Relaxed structures from a DFT study of these cases:
- the reaction C5H14NSi* + H2O → SiMe3(NMe2) + OH* at a full inhibitor layer of (dimethylamino)trimethylsilane (bound by SiMe3(NMe2) → SiC5H14N* + ½ H2; 1.9 per nm²) on bare Ru(0001)
- H2O adsorbed on a full inhibitor layer of (dimethylamino)trimethylsilane (bound by SiMe3(NMe2) → SiC5H14N* + ½ H2; 1.9 per nm²) on bare Ru(0001)

They can include metastable forms and reference structures, such as a clean host or a free molecule. Learned potentials proposed many of the starting structures, and made any amorphous part.

A slab (C10H29N2ORu100Si2), relaxed in r2SCAN+rVV10 with the first 50 atoms held:
144
Lattice="13.485 0 0 -6.7425 11.6784 0 0 0 27.5" pbc="T T F"
Ru 0 1.557 6
Ru 2.697 1.557 6
Ru 5.394 1.557 6
Ru 8.091 1.557 6
Ru 10.788 1.557 6
Ru -1.348 3.893 6
Ru 1.348 3.893 6
Ru 4.045 3.893 6
Ru 6.742 3.893 6
Ru 9.44 3.893 6
Ru -2.697 6.228 6
Ru 0 6.228 6
Ru 2.697 6.228 6
Ru 5.394 6.228 6
Ru 8.091 6.228 6
Ru -4.045 8.564 6
Ru -1.348 8.564 6
Ru 1.348 8.564 6
Ru 4.045 8.564 6
Ru 6.742 8.564 6
Ru -5.394 10.9 6
Ru -2.697 10.9 6
Ru 0 10.9 6
Ru 2.697 10.9 6
Ru 5.394 10.9 6
Ru 1.348 0.779 8.126
Ru 4.045 0.779 8.126
Ru 6.742 0.779 8.126
Ru 9.44 0.779 8.126
Ru 12.136 0.779 8.126
Ru 0 3.114 8.126
Ru 2.697 3.114 8.126
Ru 5.394 3.114 8.126
Ru 8.091 3.114 8.126
Ru 10.788 3.114 8.126
Ru -1.348 5.45 8.126
Ru 1.348 5.45 8.126
Ru 4.045 5.45 8.126
Ru 6.742 5.45 8.126
Ru 9.44 5.45 8.126
Ru -2.697 7.786 8.126
Ru 0 7.786 8.126
Ru 2.697 7.786 8.126
Ru 5.394 7.786 8.126
Ru 8.091 7.786 8.126
Ru -4.045 10.121 8.126
Ru -1.348 10.121 8.126
Ru 1.348 10.121 8.126
Ru 4.045 10.121 8.126
Ru 6.742 10.121 8.126
Ru 0.004 1.571 10.248
Ru 2.703 1.566 10.239
Ru 10.782 1.561 10.246
Ru 4.049 3.896 10.247
Ru 9.44 3.884 10.247
Ru -2.685 6.221 10.245
Ru 1.351 8.559 10.249
Ru 6.733 8.559 10.241
Ru -2.694 10.896 10.215
Ru 2.697 10.898 10.248
Ru 5.385 10.895 10.246
Ru 5.392 1.562 10.255
Ru 8.093 1.557 10.258
Ru -1.34 3.887 10.255
Ru 1.347 3.885 10.263
Ru 6.744 3.903 10.263
Ru 0 6.229 10.251
Ru 2.699 6.227 10.258
Ru 5.399 6.232 10.264
Ru 8.077 6.229 10.252
Ru -4.065 8.571 10.262
Ru -1.332 8.567 10.267
Ru 4.045 8.563 10.256
Ru -5.386 10.899 10.257
Ru 0.002 10.89 10.257
Ru 12.131 0.75 12.297
Ru 1.278 0.777 12.316
Ru 4.054 0.777 12.319
Ru 6.779 0.796 12.291
Ru 9.425 0.774 12.304
Ru 2.729 3.109 12.293
Ru 5.374 3.09 12.293
Ru 8.1 3.079 12.298
Ru 10.765 3.106 12.29
Ru 4.03 5.446 12.298
Ru -1.315 5.461 12.286
Ru 1.355 5.469 12.294
Ru 9.471 5.45 12.294
Ru 8.131 7.75 12.338
Ru -2.695 7.756 12.298
Ru 0.019 7.787 12.31
Ru 2.703 7.782 12.307
Ru 5.372 7.803 12.296
Ru -4.019 10.14 12.312
Ru -1.333 10.122 12.326
Ru 1.36 10.118 12.305
Ru 4.017 10.097 12.299
Ru 6.755 10.112 12.299
Ru 0.012 3.146 12.414
Ru 6.71 5.446 12.405
O -2.655 10.906 13.841
C 0.045 0.241 14.035
C 9.224 6.927 14.035
H 12.394 0.45 14.167
H 9.592 5.83 14.162
H -3.404 7.501 14.463
H 6.874 10.892 14.455
N 0.029 3.117 14.737
N 6.745 5.462 14.732
H 6.559 3.36 14.825
H -1.67 4.364 14.83
H -2.514 10.961 14.792
H 3.087 1.861 14.908
H 11.444 2.631 14.866
H 8.23 3.939 14.853
H 1.922 4.063 14.933
H 4.74 4.837 14.925
H 0.534 5.161 14.919
H 4.955 6.594 14.945
H 6.161 8.645 14.933
C -1.342 3.395 15.223
C 7.217 4.143 15.215
Si 0.62 1.487 15.297
C 0.895 4.19 15.279
C 5.383 5.65 15.283
Si 7.844 6.805 15.288
C 2.436 1.523 15.718
C 6.883 8.349 15.698
H 7.606 9.165 15.797
H 2.721 0.496 15.969
H -1.375 3.43 16.32
H 7.21 4.096 16.311
H 0.873 4.196 16.379
H 5.397 5.624 16.383
H 2.612 2.137 16.606
H 6.366 8.238 16.656
H 12.17 0.951 16.811
H 9.291 5.425 16.817
C -0.238 1.088 16.921
C 8.617 6.278 16.92
H 0.173 0.147 17.299
H 9.205 7.117 17.304
H -0.065 1.847 17.689
H 7.87 6.033 17.68
